Relaxed structures from a DFT study of an adlayer of Me-amd on Si-terminated MnP-type RhSi(011) (axes b < a < c)

They can include metastable forms and reference structures, such as a clean host or a free molecule. Learned potentials proposed many of the starting structures, and made any amorphous part.

A slab (C8H18N4Rh48Si48), relaxed in rev-vdW-DF2 with the first 48 atoms held:
126
Lattice="13.2151 0 0 -5.5688 11.9845 0 0 0 27.5" pbc="T T F"
Si 12.645 1.027 6
Si 5.431 1.414 6
Si 7.949 4.023 6
Si 0.735 4.41 6
Si 3.253 7.019 6
Si 9.255 7.406 6
Si -1.443 10.016 6
Si 4.559 10.403 6
Rh 10.353 0.718 6.726
Rh 1.421 2.201 6.726
Rh 5.657 3.714 6.726
Rh 9.94 5.197 6.726
Rh 0.961 6.71 6.726
Rh 5.244 8.194 6.726
Rh -3.735 9.707 6.726
Rh 0.548 11.19 6.726
Rh 3.475 0.243 6.992
Rh 7.711 1.756 6.992
Rh -1.221 3.239 6.992
Rh 3.015 4.752 6.992
Rh 7.298 6.235 6.992
Rh -1.681 7.748 6.992
Rh 2.602 9.231 6.992
Rh 6.838 10.744 6.992
Si 3.701 2.543 7.718
Si 9.702 2.93 7.718
Si -0.995 5.539 7.718
Si 5.006 5.926 7.718
Si 7.524 8.535 7.718
Si 0.31 8.922 7.718
Si 2.828 11.531 7.718
Si -4.386 11.918 7.718
Si 0.161 2.173 8.795
Si 6.162 2.559 8.795
Si 8.68 5.169 8.795
Si 1.466 5.556 8.795
Si 3.984 8.165 8.795
Si -3.23 8.552 8.795
Si -0.712 11.161 8.795
Si 5.289 11.548 8.795
Rh 6.848 0.35 9.521
Rh 11.084 1.863 9.521
Rh 2.152 3.346 9.521
Rh 6.388 4.859 9.521
Rh -2.544 6.343 9.521
Rh 1.692 7.856 9.521
Rh 5.975 9.339 9.521
Rh -3.004 10.852 9.521
Rh 4.215 1.373 9.713
Rh 8.44 2.927 9.728
Rh -0.468 4.388 9.734
Rh 3.754 5.954 9.71
Rh 8.036 7.378 9.735
Rh -0.951 8.917 9.728
Rh 3.357 10.383 9.733
Rh 7.575 11.916 9.727
Si 4.427 3.725 10.381
Si 9.132 0.71 10.465
Si 1.923 1.087 10.528
Si 10.448 4.078 10.478
Si -0.275 6.7 10.459
Si 8.246 9.692 10.474
Si 1.064 10.063 10.479
Si 5.748 7.07 10.552
Si 5.606 0.398 11.642
Si 2.326 6.787 11.645
Si 11.755 0.799 11.678
Si 0.956 3.431 11.712
Si 6.965 3.82 11.721
Si 9.382 6.446 11.674
Si 4.788 9.391 11.693
Si -2.402 9.795 11.682
Rh 3.012 4.569 12.085
Rh 7.702 1.567 12.225
Rh -1.708 7.566 12.23
Rh 6.849 10.577 12.224
Rh 3.299 0.173 12.287
Rh 5.009 2.569 12.295
Rh -1.373 3.167 12.266
Rh 7.098 6.13 12.301
Rh 2.451 9.152 12.255
Rh 9.223 4.146 12.498
Rh 0.311 5.629 12.474
Rh 8.809 8.618 12.491
Rh -0.16 10.141 12.507
Rh 4.154 11.609 12.47
Rh 0.763 1.219 12.579
Rh 4.512 7.118 12.631
Si 9.94 1.932 13.003
Si -2 5.34 13.022
Si 0.523 7.931 12.984
Si 1.857 11.325 13.03
Si -4.166 10.938 13.062
Si 2.839 2.462 13.243
Si 5.085 4.817 13.23
Si 6.526 8.304 13.26
H 2.429 6.152 14.701
N 4.08 7.428 14.764
N 4.977 4.307 15.023
N 6.108 8.537 15.008
N 3.038 2.88 15.05
H 6.872 5.183 15.107
H 1.357 1.656 15.241
C 2.861 6.909 15.371
H 8.039 9.237 15.361
H 2.102 7.7 15.514
C 4.905 8.131 15.507
C 4.004 3.613 15.653
C 6.11 4.823 15.815
C 2.006 2.256 15.896
C 7.073 9.199 15.884
H 6.781 10.237 16.119
H 1.372 3.01 16.388
H 6.562 4.033 16.432
H 3.052 6.436 16.351
H 5.821 5.676 16.451
H 2.439 1.585 16.654
H 7.219 8.64 16.822
C 4.561 8.526 16.923
H 3.477 8.542 17.074
C 3.983 3.638 17.163
H 4.954 9.524 17.151
H 2.963 3.804 17.531
H 4.321 2.67 17.568
H 4.624 4.42 17.574
H 4.996 7.825 17.656

A slab (C8H18N4Rh48Si48), relaxed in rev-vdW-DF2 with the first 48 atoms held:
126
Lattice="13.2151 0 0 -5.5688 11.9845 0 0 0 27.5" pbc="T T F"
Si 12.645 1.027 6
Si 5.431 1.414 6
Si 7.949 4.023 6
Si 0.735 4.41 6
Si 3.253 7.019 6
Si 9.255 7.406 6
Si -1.443 10.016 6
Si 4.559 10.403 6
Rh 10.353 0.718 6.726
Rh 1.421 2.201 6.726
Rh 5.657 3.714 6.726
Rh 9.94 5.197 6.726
Rh 0.961 6.71 6.726
Rh 5.244 8.194 6.726
Rh -3.735 9.707 6.726
Rh 0.548 11.19 6.726
Rh 3.475 0.243 6.992
Rh 7.711 1.756 6.992
Rh -1.221 3.239 6.992
Rh 3.015 4.752 6.992
Rh 7.298 6.235 6.992
Rh -1.681 7.748 6.992
Rh 2.602 9.231 6.992
Rh 6.838 10.744 6.992
Si 3.701 2.543 7.718
Si 9.702 2.93 7.718
Si -0.995 5.539 7.718
Si 5.006 5.926 7.718
Si 7.524 8.535 7.718
Si 0.31 8.922 7.718
Si 2.828 11.531 7.718
Si -4.386 11.918 7.718
Si 0.161 2.173 8.795
Si 6.162 2.559 8.795
Si 8.68 5.169 8.795
Si 1.466 5.556 8.795
Si 3.984 8.165 8.795
Si -3.23 8.552 8.795
Si -0.712 11.161 8.795
Si 5.289 11.548 8.795
Rh 6.848 0.35 9.521
Rh 11.084 1.863 9.521
Rh 2.152 3.346 9.521
Rh 6.388 4.859 9.521
Rh -2.544 6.343 9.521
Rh 1.692 7.856 9.521
Rh 5.975 9.339 9.521
Rh -3.004 10.852 9.521
Rh 4.233 1.407 9.74
Rh 8.438 2.915 9.748
Rh -0.467 4.401 9.739
Rh 3.724 5.9 9.711
Rh 8.068 7.395 9.68
Rh -0.971 8.899 9.716
Rh 3.374 10.392 9.677
Rh 7.566 11.904 9.75
Si 5.772 7.078 10.366
Si 1.072 10.083 10.372
Si 9.109 0.698 10.516
Si 1.932 1.089 10.481
Si 4.437 3.707 10.523
Si 10.454 4.074 10.481
Si -0.277 6.702 10.522
Si 8.222 9.688 10.518
Si 5.649 0.475 11.739
Si 11.699 0.759 11.697
Si 0.927 3.498 11.695
Si 6.993 3.778 11.728
Si 9.468 6.466 11.656
Si 2.232 6.781 11.691
Si 4.802 9.437 11.699
Si -2.456 9.749 11.663
Rh 7.153 6.148 12.065
Rh 2.46 9.148 12.052
Rh 3.315 0.162 12.247
Rh 7.701 1.549 12.319
Rh -1.375 3.161 12.267
Rh 3.033 4.582 12.286
Rh 4.489 7.129 12.281
Rh -1.667 7.571 12.298
Rh -0.209 10.132 12.291
Rh 6.823 10.534 12.329
Rh 0.722 1.171 12.497
Rh 9.243 4.16 12.496
Rh 8.8 8.6 12.529
Rh 4.114 11.588 12.525
Rh 5.042 2.688 12.564
Rh 0.333 5.687 12.565
Si 2.723 2.355 13.045
Si 9.925 1.923 13.058
Si -1.983 5.347 13.071
Si -4.174 10.925 13.073
Si 5.301 5.109 13.222
Si 0.603 8.114 13.217
Si 6.487 8.12 13.213
Si 1.804 11.127 13.198
N 5.619 5.45 15.032
N 6.096 7.806 15.011
N 1.018 8.427 15.012
N 1.483 10.786 15.007
H 5.983 9.889 15.128
H 6.946 0.88 15.159
H 5.168 3.421 15.223
H 0.618 6.383 15.187
C 5.922 6.621 15.638
C 1.346 9.59 15.621
C 7.102 0.022 15.832
C 0.998 7.198 15.822
C 6.111 9.041 15.817
C 5.525 4.24 15.866
H 2.012 6.91 16.149
H 8.082 0.161 16.318
H 6.509 3.944 16.267
H 7.068 9.187 16.344
H 5.282 9.058 16.541
H 6.304 0.027 16.589
H 4.811 4.361 16.695
H 0.338 7.288 16.698
C 6.086 6.587 17.138
C 1.593 9.528 17.109
H 6.697 5.724 17.432
H 2.233 8.67 17.35
H 6.571 7.488 17.519
H 2.082 10.431 17.481
H 5.112 6.479 17.643
H 0.65 9.393 17.664

A slab (C12H27N6Rh48Si48), relaxed in rev-vdW-DF2 with the first 48 atoms held:
141
Lattice="13.2151 0 0 -5.5688 11.9845 0 0 0 27.5" pbc="T T F"
Si 12.645 1.027 6
Si 5.431 1.414 6
Si 7.949 4.023 6
Si 0.735 4.41 6
Si 3.253 7.019 6
Si 9.255 7.406 6
Si -1.443 10.016 6
Si 4.559 10.403 6
Rh 10.353 0.718 6.726
Rh 1.421 2.201 6.726
Rh 5.657 3.714 6.726
Rh 9.94 5.197 6.726
Rh 0.961 6.71 6.726
Rh 5.244 8.194 6.726
Rh -3.735 9.707 6.726
Rh 0.548 11.19 6.726
Rh 3.475 0.243 6.992
Rh 7.711 1.756 6.992
Rh -1.221 3.239 6.992
Rh 3.015 4.752 6.992
Rh 7.298 6.235 6.992
Rh -1.681 7.748 6.992
Rh 2.602 9.231 6.992
Rh 6.838 10.744 6.992
Si 3.701 2.543 7.718
Si 9.702 2.93 7.718
Si -0.995 5.539 7.718
Si 5.006 5.926 7.718
Si 7.524 8.535 7.718
Si 0.31 8.922 7.718
Si 2.828 11.531 7.718
Si -4.386 11.918 7.718
Si 0.161 2.173 8.795
Si 6.162 2.559 8.795
Si 8.68 5.169 8.795
Si 1.466 5.556 8.795
Si 3.984 8.165 8.795
Si -3.23 8.552 8.795
Si -0.712 11.161 8.795
Si 5.289 11.548 8.795
Rh 6.848 0.35 9.521
Rh 11.084 1.863 9.521
Rh 2.152 3.346 9.521
Rh 6.388 4.859 9.521
Rh -2.544 6.343 9.521
Rh 1.692 7.856 9.521
Rh 5.975 9.339 9.521
Rh -3.004 10.852 9.521
Rh 4.217 1.37 9.712
Rh 8.438 2.943 9.678
Rh -0.475 4.385 9.746
Rh 3.751 5.953 9.707
Rh 8.04 7.378 9.741
Rh -0.944 8.923 9.739
Rh 3.348 10.357 9.706
Rh 7.575 11.923 9.728
Si 9.128 0.727 10.364
Si 4.42 3.726 10.371
Si 1.925 1.089 10.528
Si 10.447 4.059 10.513
Si -0.275 6.7 10.469
Si 8.252 9.695 10.469
Si 1.065 10.068 10.512
Si 5.753 7.053 10.554
Si 5.649 0.385 11.692
Si 11.715 0.826 11.735
Si 0.926 3.432 11.726
Si 6.974 3.834 11.703
Si 9.394 6.424 11.693
Si 2.323 6.799 11.658
Si 4.787 9.334 11.673
Si -2.363 9.799 11.7
Rh 7.704 1.583 12.058
Rh 3.004 4.57 12.083
Rh -1.701 7.566 12.248
Rh 6.842 10.573 12.202
Rh 3.315 0.177 12.289
Rh 5.017 2.573 12.277
Rh -1.398 3.138 12.315
Rh 7.108 6.13 12.315
Rh 2.442 9.161 12.266
Rh 4.157 11.548 12.266
Rh 9.214 4.107 12.522
Rh 0.309 5.633 12.483
Rh 8.817 8.618 12.485
Rh 0.76 1.212 12.58
Rh 4.522 7.11 12.639
Rh -0.118 10.183 12.558
Si 0.533 7.945 13.019
Si -4.161 10.937 13.036
Si -2.008 5.312 13.054
Si 9.783 1.809 13.193
Si 2.845 2.456 13.226
Si 5.093 4.805 13.219
Si 1.993 11.438 13.199
Si 6.536 8.31 13.252
H 2.461 6.117 14.724
N 4.089 7.421 14.773
N 9.66 1.331 15.004
N 3.063 2.864 15.038
N 4.995 4.298 15.022
N 6.097 8.573 15
N 2.142 11.908 15.002
H 0.191 11.173 15.115
H 1.141 2.076 15.21
H 11.358 2.536 15.159
H 6.631 5.586 15.175
H 8.009 9.322 15.348
C 2.887 6.88 15.392
H 2.112 7.656 15.543
C 4.901 8.152 15.503
C 8.708 0.598 15.622
C 4.08 3.521 15.642
C 10.733 1.919 15.822
C 6.07 4.898 15.827
C 1.01 11.425 15.809
C 1.989 2.305 15.876
C 7.041 9.277 15.865
H 6.728 10.317 16.068
H 6.782 4.135 16.185
H 11.38 1.139 16.259
H 2.286 1.361 16.366
H 3.098 6.408 16.37
H 1.255 10.51 16.376
H 6.21 0.215 16.5
H 10.343 2.564 16.626
H 1.645 3.026 16.633
H 5.681 5.466 16.687
H 7.191 8.749 16.82
C 4.539 8.565 16.911
H 3.452 8.591 17.041
C 8.766 0.537 17.13
C 4.215 3.373 17.14
H 4.941 9.56 17.141
H 5.269 3.263 17.421
H 9.799 0.383 17.468
H 3.671 2.502 17.514
H 2.586 11.711 17.533
H 8.421 1.484 17.578
H 3.831 4.265 17.665
H 4.951 7.864 17.657

A slab (C12H27N6Rh48Si48), relaxed in rev-vdW-DF2 with the first 48 atoms held:
141
Lattice="13.2151 0 0 -5.5688 11.9845 0 0 0 27.5" pbc="T T F"
Si 12.645 1.027 6
Si 5.431 1.414 6
Si 7.949 4.023 6
Si 0.735 4.41 6
Si 3.253 7.019 6
Si 9.255 7.406 6
Si -1.443 10.016 6
Si 4.559 10.403 6
Rh 10.353 0.718 6.726
Rh 1.421 2.201 6.726
Rh 5.657 3.714 6.726
Rh 9.94 5.197 6.726
Rh 0.961 6.71 6.726
Rh 5.244 8.194 6.726
Rh -3.735 9.707 6.726
Rh 0.548 11.19 6.726
Rh 3.475 0.243 6.992
Rh 7.711 1.756 6.992
Rh -1.221 3.239 6.992
Rh 3.015 4.752 6.992
Rh 7.298 6.235 6.992
Rh -1.681 7.748 6.992
Rh 2.602 9.231 6.992
Rh 6.838 10.744 6.992
Si 3.701 2.543 7.718
Si 9.702 2.93 7.718
Si -0.995 5.539 7.718
Si 5.006 5.926 7.718
Si 7.524 8.535 7.718
Si 0.31 8.922 7.718
Si 2.828 11.531 7.718
Si -4.386 11.918 7.718
Si 0.161 2.173 8.795
Si 6.162 2.559 8.795
Si 8.68 5.169 8.795
Si 1.466 5.556 8.795
Si 3.984 8.165 8.795
Si -3.23 8.552 8.795
Si -0.712 11.161 8.795
Si 5.289 11.548 8.795
Rh 6.848 0.35 9.521
Rh 11.084 1.863 9.521
Rh 2.152 3.346 9.521
Rh 6.388 4.859 9.521
Rh -2.544 6.343 9.521
Rh 1.692 7.856 9.521
Rh 5.975 9.339 9.521
Rh -3.004 10.852 9.521
Rh 4.217 1.37 9.712
Rh 8.438 2.943 9.679
Rh -0.475 4.385 9.746
Rh 3.751 5.953 9.707
Rh 8.04 7.378 9.741
Rh -0.944 8.922 9.738
Rh 3.349 10.358 9.707
Rh 7.575 11.924 9.728
Si 9.128 0.726 10.366
Si 4.42 3.726 10.372
Si 1.925 1.089 10.527
Si 10.447 4.059 10.511
Si -0.275 6.7 10.469
Si 8.252 9.695 10.468
Si 1.064 10.068 10.513
Si 5.753 7.053 10.554
Si 5.647 0.385 11.694
Si 11.714 0.826 11.734
Si 0.926 3.432 11.726
Si 6.973 3.834 11.703
Si 9.393 6.424 11.693
Si 2.322 6.8 11.658
Si 4.786 9.336 11.673
Si -2.363 9.799 11.7
Rh 7.702 1.581 12.057
Rh 3.003 4.57 12.084
Rh -1.701 7.566 12.247
Rh 6.841 10.573 12.201
Rh 3.313 0.177 12.288
Rh 5.015 2.573 12.278
Rh -1.399 3.138 12.315
Rh 7.107 6.13 12.316
Rh 2.442 9.163 12.266
Rh 4.156 11.549 12.27
Rh 9.214 4.108 12.52
Rh 0.309 5.633 12.483
Rh 8.817 8.618 12.485
Rh 0.759 1.212 12.58
Rh 4.521 7.111 12.638
Rh -0.119 10.183 12.559
Si 0.533 7.946 13.018
Si -4.162 10.937 13.035
Si -2.008 5.311 13.053
Si 9.779 1.811 13.188
Si 2.844 2.456 13.226
Si 5.092 4.806 13.219
Si 1.99 11.441 13.204
Si 6.535 8.311 13.251
H 2.459 6.123 14.727
N 4.087 7.428 14.772
N 9.632 1.356 15.001
N 3.061 2.865 15.04
N 4.992 4.301 15.023
N 6.096 8.579 14.998
N 2.144 11.892 15.015
H 11.537 2.198 15.125
H 1.146 2.061 15.206
H 6.633 5.583 15.174
H 0.496 10.624 15.199
H 8.006 9.332 15.347
C 2.884 6.889 15.391
H 2.108 7.665 15.537
C 4.898 8.163 15.5
C 8.636 0.69 15.623
C 4.075 3.527 15.644
C 10.723 1.924 15.814
C 6.065 4.905 15.83
C 1.084 11.296 15.843
C 1.986 2.307 15.877
C 7.036 9.29 15.861
H 6.721 10.332 16.055
H 5.962 0.076 16.236
H 6.77 4.142 16.202
H 10.42 2.843 16.344
H 2.286 1.373 16.381
H 3.093 6.422 16.372
H 11.113 1.19 16.535
H 1.628 3.035 16.62
H 5.672 5.485 16.68
H 1.49 10.705 16.68
H 7.182 8.769 16.821
C 4.534 8.587 16.904
H 3.446 8.597 17.038
C 8.523 0.828 17.124
C 4.201 3.393 17.144
H 4.919 9.593 17.116
H 7.478 1.007 17.412
H 5.254 3.275 17.43
H 9.126 1.652 17.508
H 3.646 2.534 17.526
H 3.272 11.887 17.633
H 3.828 4.296 17.656
H 4.962 7.906 17.658

A slab (C12H27N6Rh48Si48), relaxed in rev-vdW-DF2 with the first 48 atoms held:
141
Lattice="13.2151 0 0 -5.5688 11.9845 0 0 0 27.5" pbc="T T F"
Si 12.645 1.027 6
Si 5.431 1.414 6
Si 7.949 4.023 6
Si 0.735 4.41 6
Si 3.253 7.019 6
Si 9.255 7.406 6
Si -1.443 10.016 6
Si 4.559 10.403 6
Rh 10.353 0.718 6.726
Rh 1.421 2.201 6.726
Rh 5.657 3.714 6.726
Rh 9.94 5.197 6.726
Rh 0.961 6.71 6.726
Rh 5.244 8.194 6.726
Rh -3.735 9.707 6.726
Rh 0.548 11.19 6.726
Rh 3.475 0.243 6.992
Rh 7.711 1.756 6.992
Rh -1.221 3.239 6.992
Rh 3.015 4.752 6.992
Rh 7.298 6.235 6.992
Rh -1.681 7.748 6.992
Rh 2.602 9.231 6.992
Rh 6.838 10.744 6.992
Si 3.701 2.543 7.718
Si 9.702 2.93 7.718
Si -0.995 5.539 7.718
Si 5.006 5.926 7.718
Si 7.524 8.535 7.718
Si 0.31 8.922 7.718
Si 2.828 11.531 7.718
Si -4.386 11.918 7.718
Si 0.161 2.173 8.795
Si 6.162 2.559 8.795
Si 8.68 5.169 8.795
Si 1.466 5.556 8.795
Si 3.984 8.165 8.795
Si -3.23 8.552 8.795
Si -0.712 11.161 8.795
Si 5.289 11.548 8.795
Rh 6.848 0.35 9.521
Rh 11.084 1.863 9.521
Rh 2.152 3.346 9.521
Rh 6.388 4.859 9.521
Rh -2.544 6.343 9.521
Rh 1.692 7.856 9.521
Rh 5.975 9.339 9.521
Rh -3.004 10.852 9.521
Rh 4.217 1.371 9.713
Rh 8.438 2.944 9.679
Rh -0.475 4.385 9.746
Rh 3.751 5.953 9.708
Rh 8.04 7.378 9.74
Rh -0.944 8.923 9.739
Rh 3.348 10.357 9.705
Rh 7.575 11.923 9.728
Si 9.127 0.727 10.364
Si 4.42 3.725 10.373
Si 1.925 1.088 10.528
Si 10.447 4.059 10.512
Si -0.275 6.699 10.469
Si 8.252 9.695 10.469
Si 1.065 10.068 10.511
Si 5.753 7.053 10.552
Si 5.648 0.385 11.692
Si 11.715 0.826 11.734
Si 0.926 3.431 11.727
Si 6.973 3.833 11.701
Si 9.393 6.423 11.693
Si 2.322 6.798 11.658
Si 4.788 9.333 11.673
Si -2.363 9.799 11.7
Rh 7.704 1.581 12.059
Rh 3.003 4.569 12.085
Rh -1.701 7.566 12.247
Rh 6.842 10.572 12.202
Rh 3.314 0.177 12.29
Rh 5.016 2.571 12.282
Rh -1.399 3.137 12.315
Rh 7.108 6.128 12.313
Rh 2.442 9.161 12.264
Rh 4.158 11.547 12.264
Rh 9.214 4.105 12.521
Rh 0.308 5.632 12.484
Rh 8.817 8.617 12.485
Rh 0.759 1.211 12.58
Rh 4.522 7.111 12.638
Rh -0.118 10.183 12.558
Si 0.532 7.946 13.017
Si -4.161 10.936 13.036
Si -2.009 5.311 13.054
Si 9.784 1.808 13.192
Si 2.842 2.458 13.231
Si 5.092 4.806 13.217
Si 1.993 11.437 13.197
Si 6.537 8.307 13.252
H 2.454 6.131 14.729
N 4.086 7.43 14.772
N 9.667 1.321 15.002
N 3.051 2.868 15.048
N 4.994 4.286 15.015
N 6.098 8.574 14.999
N 2.147 11.902 15.001
H 6.907 5.121 15.091
H 0.194 11.169 15.115
H 1.378 1.637 15.238
H 11.376 2.512 15.153
H 8.017 9.305 15.35
C 2.878 6.902 15.389
H 2.104 7.682 15.521
C 4.899 8.162 15.5
C 8.715 0.589 15.62
C 4.016 3.603 15.649
C 10.746 1.902 15.818
C 6.13 4.795 15.801
C 1.015 11.418 15.809
C 2.017 2.25 15.893
C 7.046 9.271 15.865
H 6.744 10.315 16.065
H 11.386 1.118 16.256
H 1.374 3.008 16.37
H 6.561 4.012 16.444
H 5.858 5.671 16.416
H 3.079 6.445 16.376
H 1.259 10.502 16.373
H 6.218 0.208 16.501
H 10.361 2.551 16.62
H 2.446 1.592 16.665
H 7.189 8.743 16.822
C 4.531 8.589 16.903
H 3.442 8.636 17.02
C 8.771 0.528 17.129
H 4.948 9.578 17.132
C 3.993 3.643 17.159
H 9.805 0.386 17.47
H 2.97 3.794 17.525
H 2.599 11.694 17.529
H 8.413 1.471 17.576
H 4.35 2.688 17.581
H 4.617 4.445 17.559
H 4.92 7.885 17.658

A slab (C12H27N6Rh48Si48), relaxed in rev-vdW-DF2 with the first 48 atoms held:
141
Lattice="13.2151 0 0 -5.5688 11.9845 0 0 0 27.5" pbc="T T F"
Si 12.645 1.027 6
Si 5.431 1.414 6
Si 7.949 4.023 6
Si 0.735 4.41 6
Si 3.253 7.019 6
Si 9.255 7.406 6
Si -1.443 10.016 6
Si 4.559 10.403 6
Rh 10.353 0.718 6.726
Rh 1.421 2.201 6.726
Rh 5.657 3.714 6.726
Rh 9.94 5.197 6.726
Rh 0.961 6.71 6.726
Rh 5.244 8.194 6.726
Rh -3.735 9.707 6.726
Rh 0.548 11.19 6.726
Rh 3.475 0.243 6.992
Rh 7.711 1.756 6.992
Rh -1.221 3.239 6.992
Rh 3.015 4.752 6.992
Rh 7.298 6.235 6.992
Rh -1.681 7.748 6.992
Rh 2.602 9.231 6.992
Rh 6.838 10.744 6.992
Si 3.701 2.543 7.718
Si 9.702 2.93 7.718
Si -0.995 5.539 7.718
Si 5.006 5.926 7.718
Si 7.524 8.535 7.718
Si 0.31 8.922 7.718
Si 2.828 11.531 7.718
Si -4.386 11.918 7.718
Si 0.161 2.173 8.795
Si 6.162 2.559 8.795
Si 8.68 5.169 8.795
Si 1.466 5.556 8.795
Si 3.984 8.165 8.795
Si -3.23 8.552 8.795
Si -0.712 11.161 8.795
Si 5.289 11.548 8.795
Rh 6.848 0.35 9.521
Rh 11.084 1.863 9.521
Rh 2.152 3.346 9.521
Rh 6.388 4.859 9.521
Rh -2.544 6.343 9.521
Rh 1.692 7.856 9.521
Rh 5.975 9.339 9.521
Rh -3.004 10.852 9.521
Rh 4.217 1.371 9.713
Rh 8.438 2.944 9.679
Rh -0.475 4.385 9.746
Rh 3.751 5.953 9.707
Rh 8.04 7.378 9.741
Rh -0.944 8.922 9.738
Rh 3.348 10.358 9.706
Rh 7.575 11.923 9.728
Si 9.128 0.726 10.365
Si 4.42 3.725 10.374
Si 1.925 1.089 10.528
Si 10.447 4.059 10.51
Si -0.275 6.7 10.468
Si 8.252 9.694 10.468
Si 1.063 10.069 10.512
Si 5.752 7.053 10.553
Si 5.647 0.385 11.694
Si 11.714 0.826 11.733
Si 0.925 3.432 11.727
Si 6.971 3.833 11.701
Si 9.393 6.424 11.693
Si 2.322 6.799 11.658
Si 4.787 9.335 11.673
Si -2.363 9.799 11.7
Rh 7.702 1.581 12.058
Rh 3.003 4.57 12.085
Rh -1.702 7.566 12.247
Rh 6.841 10.573 12.201
Rh 3.313 0.178 12.289
Rh 5.015 2.572 12.282
Rh -1.399 3.138 12.313
Rh 7.107 6.129 12.314
Rh 2.441 9.163 12.264
Rh 4.157 11.548 12.268
Rh 9.213 4.108 12.518
Rh 0.308 5.633 12.483
Rh 8.817 8.618 12.485
Rh 0.758 1.211 12.58
Rh 4.522 7.112 12.638
Rh -0.119 10.184 12.559
Si 0.532 7.946 13.016
Si -4.162 10.936 13.035
Si -2.009 5.311 13.053
Si 9.78 1.81 13.187
Si 2.841 2.458 13.231
Si 5.091 4.807 13.217
Si 1.991 11.44 13.204
Si 6.536 8.309 13.253
H 2.456 6.13 14.732
N 4.083 7.435 14.772
N 9.639 1.352 14.999
N 3.053 2.866 15.049
N 4.994 4.288 15.016
N 6.094 8.584 14.998
N 2.152 11.887 15.016
H 11.549 2.183 15.121
H 6.899 5.139 15.092
H 1.383 1.632 15.24
H 0.509 10.612 15.204
C 2.876 6.905 15.389
H 8.006 9.33 15.351
H 2.099 7.682 15.518
C 4.893 8.174 15.497
C 8.644 0.686 15.623
C 4.017 3.602 15.65
C 10.732 1.918 15.809
C 6.127 4.804 15.803
C 1.095 11.289 15.845
C 2.021 2.247 15.894
C 7.033 9.296 15.86
H 6.723 10.341 16.045
H 5.968 0.066 16.236
H 10.433 2.841 16.334
H 1.377 3.004 16.372
H 6.565 4.022 16.443
H 5.848 5.676 16.42
H 3.077 6.452 16.378
H 11.116 1.185 16.536
H 2.45 1.59 16.667
H 1.503 10.703 16.684
H 7.172 8.782 16.824
C 4.521 8.613 16.895
H 3.433 8.629 17.021
C 8.534 0.824 17.123
H 4.911 9.618 17.1
C 3.993 3.641 17.16
H 7.489 0.993 17.415
H 9.131 1.655 17.503
H 2.971 3.812 17.523
H 4.326 2.677 17.581
H 4.632 4.428 17.564
H 3.295 11.887 17.633
H 4.94 7.937 17.66
